Relaxed surfaces of Cs5Bi3F4Br10 (Fm-3m)

Miller indices refer to the conventional cell with roughly a = 20.5 Å. A slab's termination, or an adsorbate's site, needn't be the most stable one. Unless it was free, the lattice is the bulk crystal's, which may come from another functional.

A (100) slab (9 Bi, 30 Br, 15 Cs and 12 F atoms), relaxed in r2SCAN with the first 33 atoms held:
66
Lattice="15.1733 0 0 0 15.1733 0 0 0 24.766" pbc="T T F"
F 1.657 1.657 10.533
F 13.516 1.657 10.533
F 1.657 13.516 10.533
F 13.516 13.516 10.533
Bi 3.467 0 10.641
Bi 11.707 0 10.641
Bi 0 3.467 10.641
Bi 0 11.707 10.641
Br 5.451 1.93 10.679
Br 9.723 1.93 10.679
Br 1.93 5.451 10.679
Br 13.243 5.451 10.679
Br 1.93 9.723 10.679
Br 13.243 9.723 10.679
Br 5.451 13.243 10.679
Br 9.723 13.243 10.679
Br 7.587 7.587 11.046
Cs 0 0 12.827
Br 3.521 0 13.409
Br 11.653 0 13.409
Br 0 3.521 13.409
Br 0 11.653 13.409
Cs 7.587 0 13.555
Cs 3.793 3.793 13.555
Cs 11.38 3.793 13.555
Cs 0 7.587 13.555
Cs 3.793 11.38 13.555
Cs 11.38 11.38 13.555
Br 7.587 4.066 13.7
Br 4.066 7.587 13.7
Br 11.107 7.587 13.7
Br 7.587 11.107 13.7
Cs 7.587 7.587 14.282
Br 5.601 5.601 7.682
Br 9.572 5.601 7.682
Br 5.601 9.572 7.682
Br 9.572 9.572 7.682
Cs 3.154 3.154 8.117
Cs 12.019 3.154 8.117
Cs 3.154 12.019 8.117
Cs 12.019 12.019 8.117
F 3.189 0 8.335
F 11.984 0 8.335
F 0 3.189 8.335
Bi 7.587 7.587 8.329
F 0 11.984 8.335
Cs 0 0 8.505
Cs 7.587 0 8.611
Cs 0 7.587 8.611
Br 0 0 15.961
F 5.926 5.926 16.076
F 9.248 5.926 16.076
F 5.926 9.248 16.076
F 9.248 9.248 16.076
Br 5.639 2.277 16.325
Br 9.535 2.277 16.325
Br 2.277 5.639 16.325
Br 12.897 5.639 16.325
Br 2.277 9.535 16.325
Br 12.897 9.535 16.325
Br 5.639 12.897 16.325
Br 9.535 12.897 16.325
Bi 7.587 4.17 16.385
Bi 4.17 7.587 16.385
Bi 11.003 7.587 16.385
Bi 7.587 11.003 16.385
